Relaxed structures from a DFT study of these cases:
- dicarbonyl(cyclopentadienyl)(ethyl)ruthenium adsorbed on bare Pt(111)
- the reaction RuCpEt(CO)2 → Ru(C5H5)Et(CO)* + CO* (RuCpEt(CO)2 = dicarbonyl(cyclopentadienyl)(ethyl)ruthenium) on bare Pt(111)
- the reaction RuCpEt(CO)2 → C9H9O2Ru* + H* (by C-H scission; RuCpEt(CO)2 = dicarbonyl(cyclopentadienyl)(ethyl)ruthenium) on bare Pt(111)
- the reaction RuCpEt(CO)2 → Ru(C5H5)(CO)2* + Et* (RuCpEt(CO)2 = dicarbonyl(cyclopentadienyl)(ethyl)ruthenium) on bare Pt(111)

They can include metastable forms and reference structures, such as a clean host or a free molecule. Learned potentials proposed many of the starting structures, and made any amorphous part.

A slab (C9H10O2Pt64Ru), relaxed in r2SCAN+rVV10 with the first 32 atoms held:
86
Lattice="11.1024 0 0 -5.5512 9.615 0 0 0 27.5" pbc="T T F"
Pt 0 1.602 6
Pt 2.776 1.602 6
Pt 5.551 1.602 6
Pt 8.327 1.602 6
Pt -1.388 4.006 6
Pt 1.388 4.006 6
Pt 4.163 4.006 6
Pt 6.939 4.006 6
Pt -2.776 6.41 6
Pt 0 6.41 6
Pt 2.776 6.41 6
Pt 5.551 6.41 6
Pt -4.163 8.814 6
Pt -1.388 8.814 6
Pt 1.388 8.814 6
Pt 4.163 8.814 6
Pt 1.388 0.801 8.266
Pt 4.163 0.801 8.266
Pt 6.939 0.801 8.266
Pt 9.715 0.801 8.266
Pt 0 3.205 8.266
Pt 2.776 3.205 8.266
Pt 5.551 3.205 8.266
Pt 8.327 3.205 8.266
Pt -1.388 5.609 8.266
Pt 1.388 5.609 8.266
Pt 4.163 5.609 8.266
Pt 6.939 5.609 8.266
Pt -2.776 8.012 8.266
Pt 0 8.012 8.266
Pt 2.776 8.012 8.266
Pt 5.551 8.012 8.266
Pt 0 0 10.496
Pt 2.779 0 10.5
Pt 8.328 -0.001 10.495
Pt -1.387 2.439 10.526
Pt 1.384 2.406 10.497
Pt 4.164 2.404 10.503
Pt 6.943 2.406 10.496
Pt 2.773 4.813 10.501
Pt 5.554 4.813 10.5
Pt -4.119 7.199 10.543
Pt 1.344 7.198 10.541
Pt 4.164 7.223 10.488
Pt -0.003 9.614 10.499
Pt -2.767 4.825 10.551
Pt -0.008 4.825 10.551
Pt -1.389 7.193 10.583
Pt 0.009 1.596 12.788
Pt 2.78 1.614 12.795
Pt 5.548 1.614 12.794
Pt 8.319 1.595 12.784
Pt 1.407 3.979 12.776
Pt 4.164 4.003 12.786
Pt 6.921 3.977 12.774
Pt 2.819 6.424 12.761
Pt 5.51 6.425 12.76
Pt 4.165 8.834 12.798
Pt -4.181 8.861 12.782
Pt -1.387 8.859 12.777
Pt 1.408 8.86 12.779
Pt -1.387 3.963 12.853
Pt -2.837 6.435 12.967
Pt 0.066 6.436 12.961
C -3.254 6.258 14.873
C 0.467 6.316 14.885
H 9.571 2.388 15.121
Ru -1.376 5.547 15.332
H -1.108 8.266 15.275
O 6.868 6.428 15.501
O 1.451 6.522 15.497
C -1.46 3.229 15.797
H 0.741 3.537 15.977
C -1.42 7.643 16.122
H 7.508 3.732 16.185
C -0.259 3.817 16.278
H -2.467 7.867 16.318
C 8.552 3.918 16.389
C -0.602 4.841 17.214
H 0.458 7.73 17.242
C -2.032 4.908 17.281
C -0.602 7.957 17.356
H -0.682 9.031 17.561
H 0.097 5.445 17.766
H -2.618 5.572 17.897
H -0.976 7.443 18.245

A slab (C9H10O2Pt64Ru), relaxed in r2SCAN+rVV10 with the first 32 atoms held:
86
Lattice="11.1024 0 0 -5.5512 9.615 0 0 0 27.5" pbc="T T F"
Pt 0 1.602 6
Pt 2.776 1.602 6
Pt 5.551 1.602 6
Pt 8.327 1.602 6
Pt -1.388 4.006 6
Pt 1.388 4.006 6
Pt 4.163 4.006 6
Pt 6.939 4.006 6
Pt -2.776 6.41 6
Pt 0 6.41 6
Pt 2.776 6.41 6
Pt 5.551 6.41 6
Pt -4.163 8.814 6
Pt -1.388 8.814 6
Pt 1.388 8.814 6
Pt 4.163 8.814 6
Pt 1.388 0.801 8.266
Pt 4.163 0.801 8.266
Pt 6.939 0.801 8.266
Pt 9.715 0.801 8.266
Pt 0 3.205 8.266
Pt 2.776 3.205 8.266
Pt 5.551 3.205 8.266
Pt 8.327 3.205 8.266
Pt -1.388 5.609 8.266
Pt 1.388 5.609 8.266
Pt 4.163 5.609 8.266
Pt 6.939 5.609 8.266
Pt -2.776 8.012 8.266
Pt 0 8.012 8.266
Pt 2.776 8.012 8.266
Pt 5.551 8.012 8.266
Pt 0.001 0 10.491
Pt 4.155 2.401 10.503
Pt 6.934 2.401 10.502
Pt 9.712 2.405 10.495
Pt 1.377 2.45 10.548
Pt 5.54 4.806 10.494
Pt 8.327 4.804 10.496
Pt -4.163 7.212 10.491
Pt -1.353 7.178 10.548
Pt 4.13 7.192 10.517
Pt -2.783 9.61 10.491
Pt -0.006 9.609 10.503
Pt 2.769 9.606 10.494
Pt 0.019 4.818 10.584
Pt 2.752 4.803 10.556
Pt 1.372 7.193 10.556
Pt -0.025 1.563 12.774
Pt 2.781 1.565 12.77
Pt 5.547 1.6 12.79
Pt 8.308 1.595 12.785
Pt -1.42 3.987 12.761
Pt 4.185 3.999 12.783
Pt 6.924 3.993 12.785
Pt -2.822 6.407 12.774
Pt 2.804 6.426 12.844
Pt 5.562 6.402 12.768
Pt -4.179 8.805 12.793
Pt -1.418 8.837 12.769
Pt 1.393 8.835 12.783
Pt 4.162 8.826 12.769
Pt 1.393 3.943 13.004
Pt -0.053 6.447 13.005
C 1.604 3.678 14.957
C -0.174 6.772 14.957
H 4.25 7.234 14.965
H -1.047 3.237 15.218
H -1.931 4.781 15.274
Ru 1.472 5.661 15.386
O 1.829 2.703 15.577
O -0.901 7.461 15.574
C 3.539 6.838 15.678
C -1.345 4.07 15.866
H 4.288 4.765 16.011
H 2.141 8.547 15.976
C 3.588 5.547 16.269
C 2.452 7.548 16.251
H -2.029 3.648 16.613
C -0.17 4.718 16.556
H 0.349 3.98 17.166
H -0.521 5.53 17.191
C 2.554 5.466 17.245
C 1.844 6.715 17.233
H 2.359 4.624 17.89
H 1.016 6.988 17.868

A slab (C9H10O2Pt64Ru), relaxed in r2SCAN+rVV10 with the first 32 atoms held:
86
Lattice="11.1024 0 0 -5.5512 9.615 0 0 0 27.5" pbc="T T F"
Pt 0 1.602 6
Pt 2.776 1.602 6
Pt 5.551 1.602 6
Pt 8.327 1.602 6
Pt -1.388 4.006 6
Pt 1.388 4.006 6
Pt 4.163 4.006 6
Pt 6.939 4.006 6
Pt -2.776 6.41 6
Pt 0 6.41 6
Pt 2.776 6.41 6
Pt 5.551 6.41 6
Pt -4.163 8.814 6
Pt -1.388 8.814 6
Pt 1.388 8.814 6
Pt 4.163 8.814 6
Pt 1.388 0.801 8.266
Pt 4.163 0.801 8.266
Pt 6.939 0.801 8.266
Pt 9.715 0.801 8.266
Pt 0 3.205 8.266
Pt 2.776 3.205 8.266
Pt 5.551 3.205 8.266
Pt 8.327 3.205 8.266
Pt -1.388 5.609 8.266
Pt 1.388 5.609 8.266
Pt 4.163 5.609 8.266
Pt 6.939 5.609 8.266
Pt -2.776 8.012 8.266
Pt 0 8.012 8.266
Pt 2.776 8.012 8.266
Pt 5.551 8.012 8.266
Pt 0.015 0.002 10.489
Pt -1.371 2.418 10.498
Pt 1.402 2.398 10.501
Pt 4.173 2.402 10.498
Pt 6.959 2.399 10.496
Pt -2.765 4.829 10.543
Pt 0.011 4.83 10.525
Pt 2.787 4.811 10.495
Pt 5.559 4.809 10.5
Pt 1.361 7.202 10.543
Pt 4.173 7.227 10.497
Pt -2.742 9.602 10.533
Pt -0.007 9.6 10.522
Pt 2.756 9.598 10.545
Pt -4.128 7.201 10.553
Pt -1.397 7.198 10.559
Pt 0.048 1.621 12.802
Pt 2.814 1.6 12.798
Pt 5.574 1.629 12.768
Pt 8.393 1.663 12.809
Pt -1.358 3.981 12.796
Pt 1.426 4.002 12.775
Pt 4.174 3.998 12.79
Pt 6.935 3.983 12.776
Pt 2.817 6.409 12.765
Pt 5.515 6.411 12.772
Pt 4.249 8.842 12.811
Pt -4.163 8.866 12.79
Pt 1.562 8.927 12.808
Pt 0.034 6.384 12.882
Pt -1.366 8.804 12.883
Pt -2.858 6.403 12.986
C -0.263 7.895 14.385
O 0.754 8.498 14.785
C -3.252 6.313 14.943
H -0.526 3.429 15.269
Ru -1.298 6.453 15.348
H -2.608 8.846 15.418
O 6.838 6.173 15.523
H 1.439 5.239 15.576
C -0.556 4.289 15.925
C 0.49 5.247 16.094
C -2.194 8.278 16.253
H -0.416 9.507 16.547
H 8.522 4.151 16.839
C -1.63 4.658 16.768
H -3.03 7.901 16.841
C 0.062 6.21 17.049
C -1.286 9.145 17.094
H 3.7 0.41 17.424
H 0.639 7.048 17.405
C -1.263 5.845 17.46
H -0.935 8.64 17.997
H -1.867 6.365 18.187

A slab (C9H10O2Pt64Ru), relaxed in r2SCAN+rVV10 with the first 32 atoms held:
86
Lattice="11.1024 0 0 -5.5512 9.615 0 0 0 27.5" pbc="T T F"
Pt 0 1.602 6
Pt 2.776 1.602 6
Pt 5.551 1.602 6
Pt 8.327 1.602 6
Pt -1.388 4.006 6
Pt 1.388 4.006 6
Pt 4.163 4.006 6
Pt 6.939 4.006 6
Pt -2.776 6.41 6
Pt 0 6.41 6
Pt 2.776 6.41 6
Pt 5.551 6.41 6
Pt -4.163 8.814 6
Pt -1.388 8.814 6
Pt 1.388 8.814 6
Pt 4.163 8.814 6
Pt 1.388 0.801 8.266
Pt 4.163 0.801 8.266
Pt 6.939 0.801 8.266
Pt 9.715 0.801 8.266
Pt 0 3.205 8.266
Pt 2.776 3.205 8.266
Pt 5.551 3.205 8.266
Pt 8.327 3.205 8.266
Pt -1.388 5.609 8.266
Pt 1.388 5.609 8.266
Pt 4.163 5.609 8.266
Pt 6.939 5.609 8.266
Pt -2.776 8.012 8.266
Pt 0 8.012 8.266
Pt 2.776 8.012 8.266
Pt 5.551 8.012 8.266
Pt 0.005 0.008 10.499
Pt 5.559 0.001 10.498
Pt -1.381 2.426 10.517
Pt 1.385 2.44 10.53
Pt 4.169 2.409 10.498
Pt 6.948 2.408 10.499
Pt -2.752 4.802 10.516
Pt 5.554 4.819 10.495
Pt -4.153 7.211 10.499
Pt -1.357 7.19 10.532
Pt 4.161 7.209 10.501
Pt -2.778 9.613 10.489
Pt 2.786 9.61 10.496
Pt 0.02 4.819 10.573
Pt 2.758 4.802 10.553
Pt 1.374 7.197 10.555
Pt -0.005 1.568 12.776
Pt 2.806 1.58 12.755
Pt 5.575 1.614 12.782
Pt 8.337 1.602 12.782
Pt -1.392 4.002 12.844
Pt 4.214 4.018 12.777
Pt 6.945 4.012 12.778
Pt -2.808 6.422 12.777
Pt 2.838 6.444 12.798
Pt 5.567 6.42 12.8
Pt -4.159 8.815 12.795
Pt 1.424 8.848 12.78
Pt 4.181 8.82 12.801
Pt -1.391 8.85 12.756
Pt 1.439 3.98 12.968
Pt 0.001 6.464 12.974
C 1.553 3.564 14.894
C -0.335 6.748 14.889
H 8.264 3.35 15.127
H 2.447 5.94 15.311
Ru -0.017 4.775 15.367
O 2.224 2.796 15.481
O -0.675 7.693 15.501
C -2.077 3.696 15.813
H -0.721 1.934 15.979
H -2.698 5.795 16.222
C 1.765 5.855 16.167
C -0.973 2.938 16.29
C -2.019 4.978 16.42
H 1.421 6.86 16.405
C -0.255 3.734 17.235
H 2.816 4.248 17.217
C -0.905 5.01 17.314
C 2.474 5.271 17.37
H 3.36 5.88 17.581
H 0.614 3.419 17.789
H -0.621 5.84 17.942
H 1.855 5.3 18.27

A slab (C9H10O2Pt64Ru), relaxed in r2SCAN+rVV10 with the first 32 atoms held:
86
Lattice="11.1024 0 0 -5.5512 9.615 0 0 0 27.5" pbc="T T F"
Pt 0 1.602 6
Pt 2.776 1.602 6
Pt 5.551 1.602 6
Pt 8.327 1.602 6
Pt -1.388 4.006 6
Pt 1.388 4.006 6
Pt 4.163 4.006 6
Pt 6.939 4.006 6
Pt -2.776 6.41 6
Pt 0 6.41 6
Pt 2.776 6.41 6
Pt 5.551 6.41 6
Pt -4.163 8.814 6
Pt -1.388 8.814 6
Pt 1.388 8.814 6
Pt 4.163 8.814 6
Pt 1.388 0.801 8.266
Pt 4.163 0.801 8.266
Pt 6.939 0.801 8.266
Pt 9.715 0.801 8.266
Pt 0 3.205 8.266
Pt 2.776 3.205 8.266
Pt 5.551 3.205 8.266
Pt 8.327 3.205 8.266
Pt -1.388 5.609 8.266
Pt 1.388 5.609 8.266
Pt 4.163 5.609 8.266
Pt 6.939 5.609 8.266
Pt -2.776 8.012 8.266
Pt 0 8.012 8.266
Pt 2.776 8.012 8.266
Pt 5.551 8.012 8.266
Pt 2.759 0.012 10.537
Pt 1.393 2.384 10.536
Pt 6.889 2.382 10.54
Pt 9.689 2.396 10.488
Pt -0.002 4.796 10.49
Pt 5.507 4.775 10.542
Pt 8.291 4.79 10.484
Pt -1.399 7.213 10.49
Pt 1.369 7.197 10.495
Pt 4.139 7.192 10.504
Pt 6.918 7.194 10.49
Pt 2.748 9.601 10.504
Pt 5.529 9.601 10.494
Pt 5.519 0.035 10.566
Pt 4.132 2.385 10.634
Pt 2.794 4.76 10.57
Pt 6.99 4.036 12.742
Pt -0.081 1.575 12.758
Pt 8.304 1.561 12.782
Pt -1.412 3.997 12.769
Pt 1.294 3.994 12.79
Pt -2.8 6.398 12.773
Pt -0.04 6.389 12.8
Pt 2.711 6.411 12.794
Pt 5.507 6.413 12.785
Pt -1.455 8.743 12.788
Pt -4.225 8.759 12.768
Pt 1.356 8.752 12.789
Pt 4.114 8.782 12.792
Pt 2.625 1.529 13.018
Pt 5.514 1.506 12.989
Pt 4.068 4.019 13.003
C 5.484 1.413 14.976
Ru 5.905 3.384 14.993
C 3.985 3.992 14.992
C 2.31 1.269 15.062
H 2.397 0.191 15.224
H 0.134 1.333 15.182
H 3.162 1.753 15.533
H 0.935 2.894 15.492
H 8.889 3.524 15.483
H 7.568 5.867 15.475
C 1.02 1.814 15.626
O 5.37 0.534 15.747
O 3.169 4.316 15.773
C 7.953 3.725 15.986
C 7.254 4.965 15.981
H 0.986 1.607 16.705
C 7.178 2.788 16.726
C 6.049 4.79 16.718
H 7.431 1.752 16.891
H 5.294 5.544 16.878
C 6 3.445 17.199
H 5.214 3.003 17.79

A slab (C9H10O2Pt64Ru), relaxed in r2SCAN+rVV10 with the first 32 atoms held:
86
Lattice="11.1024 0 0 -5.5512 9.615 0 0 0 27.5" pbc="T T F"
Pt 0 1.602 6
Pt 2.776 1.602 6
Pt 5.551 1.602 6
Pt 8.327 1.602 6
Pt -1.388 4.006 6
Pt 1.388 4.006 6
Pt 4.163 4.006 6
Pt 6.939 4.006 6
Pt -2.776 6.41 6
Pt 0 6.41 6
Pt 2.776 6.41 6
Pt 5.551 6.41 6
Pt -4.163 8.814 6
Pt -1.388 8.814 6
Pt 1.388 8.814 6
Pt 4.163 8.814 6
Pt 1.388 0.801 8.266
Pt 4.163 0.801 8.266
Pt 6.939 0.801 8.266
Pt 9.715 0.801 8.266
Pt 0 3.205 8.266
Pt 2.776 3.205 8.266
Pt 5.551 3.205 8.266
Pt 8.327 3.205 8.266
Pt -1.388 5.609 8.266
Pt 1.388 5.609 8.266
Pt 4.163 5.609 8.266
Pt 6.939 5.609 8.266
Pt -2.776 8.012 8.266
Pt 0 8.012 8.266
Pt 2.776 8.012 8.266
Pt 5.551 8.012 8.266
Pt 1.377 2.391 10.499
Pt 4.158 2.384 10.496
Pt 6.94 2.43 10.537
Pt 9.711 2.391 10.5
Pt -0.018 4.795 10.497
Pt 2.768 4.792 10.498
Pt 5.559 4.788 10.543
Pt 1.375 7.194 10.492
Pt 4.181 7.177 10.526
Pt -5.531 9.582 10.532
Pt -2.784 9.588 10.531
Pt -0.025 9.578 10.504
Pt 2.769 9.596 10.488
Pt 8.299 4.825 10.587
Pt -1.429 7.177 10.553
Pt 6.934 7.201 10.568
Pt 5.518 1.519 12.752
Pt 8.343 1.518 12.772
Pt -0.015 1.572 12.797
Pt 2.744 1.616 12.777
Pt -1.392 3.979 12.78
Pt 1.357 3.977 12.794
Pt 4.105 3.966 12.778
Pt 0.002 6.354 12.786
Pt 2.735 6.381 12.778
Pt 5.477 6.37 12.845
Pt 1.381 8.766 12.787
Pt 4.146 8.787 12.788
Pt 6.908 3.872 12.945
Pt -4.208 8.827 12.94
Pt -1.352 8.795 12.863
Pt -2.832 6.392 13.021
C -2.724 8.221 14.232
C 6.74 3.548 14.941
H -1.914 4.482 15.005
Ru 6.696 5.49 15.12
H 3.899 6.893 15.139
O -2.645 8.315 15.416
O 6.645 2.563 15.573
C -2.369 5.056 15.827
H -1.912 6.046 15.847
C 4.711 6.551 15.766
H 5.992 8.362 15.945
H 4.193 4.405 16.131
C 5.794 7.34 16.229
C 4.855 5.24 16.31
H 8.45 3.339 17.134
C -2.156 4.311 17.124
C 6.602 6.538 17.077
H -1.084 4.125 17.247
C 6.009 5.238 17.153
H -3.602 6.867 17.572
H 6.363 4.396 17.726
H -2.479 4.876 18.002

A slab (C9H10O2Pt64Ru), relaxed in r2SCAN+rVV10 with the first 32 atoms held:
86
Lattice="11.1024 0 0 -5.5512 9.615 0 0 0 27.5" pbc="T T F"
Pt 0 1.602 6
Pt 2.776 1.602 6
Pt 5.551 1.602 6
Pt 8.327 1.602 6
Pt -1.388 4.006 6
Pt 1.388 4.006 6
Pt 4.163 4.006 6
Pt 6.939 4.006 6
Pt -2.776 6.41 6
Pt 0 6.41 6
Pt 2.776 6.41 6
Pt 5.551 6.41 6
Pt -4.163 8.814 6
Pt -1.388 8.814 6
Pt 1.388 8.814 6
Pt 4.163 8.814 6
Pt 1.388 0.801 8.266
Pt 4.163 0.801 8.266
Pt 6.939 0.801 8.266
Pt 9.715 0.801 8.266
Pt 0 3.205 8.266
Pt 2.776 3.205 8.266
Pt 5.551 3.205 8.266
Pt 8.327 3.205 8.266
Pt -1.388 5.609 8.266
Pt 1.388 5.609 8.266
Pt 4.163 5.609 8.266
Pt 6.939 5.609 8.266
Pt -2.776 8.012 8.266
Pt 0 8.012 8.266
Pt 2.776 8.012 8.266
Pt 5.551 8.012 8.266
Pt 2.76 0.016 10.496
Pt 5.534 0.013 10.498
Pt 8.305 0.036 10.532
Pt 11.086 0.019 10.506
Pt 1.37 2.423 10.498
Pt 4.159 2.424 10.489
Pt -2.786 4.825 10.523
Pt -0.014 4.821 10.496
Pt 2.762 4.825 10.504
Pt 5.55 4.825 10.546
Pt -1.425 7.22 10.521
Pt 1.388 7.236 10.486
Pt 6.909 7.219 10.544
Pt 6.951 2.423 10.572
Pt 9.678 2.407 10.555
Pt 4.184 7.208 10.551
Pt 2.747 1.642 12.789
Pt 5.48 1.643 12.776
Pt 0.02 1.654 12.789
Pt 1.357 4.046 12.803
Pt 4.097 4.034 12.768
Pt -1.369 4.078 12.788
Pt 6.916 4.064 12.84
Pt -2.783 6.463 12.826
Pt -0.015 6.453 12.774
Pt 2.699 6.45 12.795
Pt 1.322 8.822 12.788
Pt -4.177 8.886 12.782
Pt -1.419 8.863 12.787
Pt 4.116 8.866 12.764
Pt 8.289 1.658 12.966
Pt 5.462 6.503 12.965
C 8.363 1.555 14.784
H 4.695 4.176 14.833
Ru 6.987 5.554 15.048
C 5.421 6.728 14.985
H -1.297 6.897 15.135
H 5.938 3.139 15.553
C 5.451 4.113 15.642
H -1.386 4.27 15.667
C -2.049 6.398 15.73
O 4.724 7.375 15.674
O 8.397 1.529 15.93
C -2.078 5.011 16.043
H -3.402 8.073 16.334
C -3.148 7.025 16.391
C 7.92 4.776 16.902
H 3.944 3.513 17.03
C 4.737 4.265 16.967
H 4.265 5.243 17.072
C 7.267 6.029 17.146
H 7.642 3.82 17.315
H 5.394 4.103 17.825
H 6.407 6.197 17.771

A slab (C9H10O2Pt64Ru), relaxed in r2SCAN+rVV10 with the first 32 atoms held:
86
Lattice="11.1024 0 0 -5.5512 9.615 0 0 0 27.5" pbc="T T F"
Pt 0 1.602 6
Pt 2.776 1.602 6
Pt 5.551 1.602 6
Pt 8.327 1.602 6
Pt -1.388 4.006 6
Pt 1.388 4.006 6
Pt 4.163 4.006 6
Pt 6.939 4.006 6
Pt -2.776 6.41 6
Pt 0 6.41 6
Pt 2.776 6.41 6
Pt 5.551 6.41 6
Pt -4.163 8.814 6
Pt -1.388 8.814 6
Pt 1.388 8.814 6
Pt 4.163 8.814 6
Pt 1.388 0.801 8.266
Pt 4.163 0.801 8.266
Pt 6.939 0.801 8.266
Pt 9.715 0.801 8.266
Pt 0 3.205 8.266
Pt 2.776 3.205 8.266
Pt 5.551 3.205 8.266
Pt 8.327 3.205 8.266
Pt -1.388 5.609 8.266
Pt 1.388 5.609 8.266
Pt 4.163 5.609 8.266
Pt 6.939 5.609 8.266
Pt -2.776 8.012 8.266
Pt 0 8.012 8.266
Pt 2.776 8.012 8.266
Pt 5.551 8.012 8.266
Pt 4.152 2.402 10.488
Pt 6.93 2.411 10.508
Pt 9.706 2.402 10.491
Pt 1.377 2.452 10.544
Pt 5.539 4.808 10.514
Pt 8.319 4.803 10.51
Pt 4.145 7.188 10.527
Pt 6.937 7.209 10.497
Pt -2.781 9.609 10.486
Pt -0.005 9.604 10.49
Pt 2.766 9.601 10.496
Pt 5.549 9.613 10.481
Pt 0.011 4.815 10.582
Pt 2.741 4.82 10.592
Pt -1.359 7.172 10.55
Pt 1.382 7.177 10.593
Pt -0.049 1.552 12.766
Pt 2.778 1.567 12.769
Pt 5.538 1.589 12.789
Pt 8.298 1.587 12.789
Pt 6.917 3.944 12.833
Pt -1.419 3.963 12.771
Pt 4.144 3.955 12.758
Pt -2.807 6.426 12.797
Pt 5.551 6.433 12.815
Pt -4.171 8.84 12.783
Pt -1.415 8.833 12.769
Pt 1.356 8.835 12.767
Pt 4.169 8.845 12.777
Pt 2.866 6.469 12.937
Pt 1.349 3.91 13.012
Pt -0.086 6.422 13.016
H 6.918 5.576 13.705
C 3.061 6.561 14.903
C 1.225 3.52 15.005
C -0.479 6.519 15.008
H 4.03 4.596 15.389
Ru 1.193 5.485 15.378
H 1.857 8.384 15.416
O 1.341 2.487 15.55
O -1.301 7.15 15.559
C 3.422 5.429 15.717
C 2.272 7.435 15.732
H -1.223 3.093 15.775
H -2.093 4.627 15.772
C -1.453 3.978 16.373
C -0.208 4.686 16.872
C 2.74 5.535 16.957
C 2.026 6.78 16.966
H -2.053 3.639 17.227
H 0.398 4.008 17.473
H -0.483 5.553 17.473
H 2.773 4.816 17.762
H 1.427 7.161 17.779
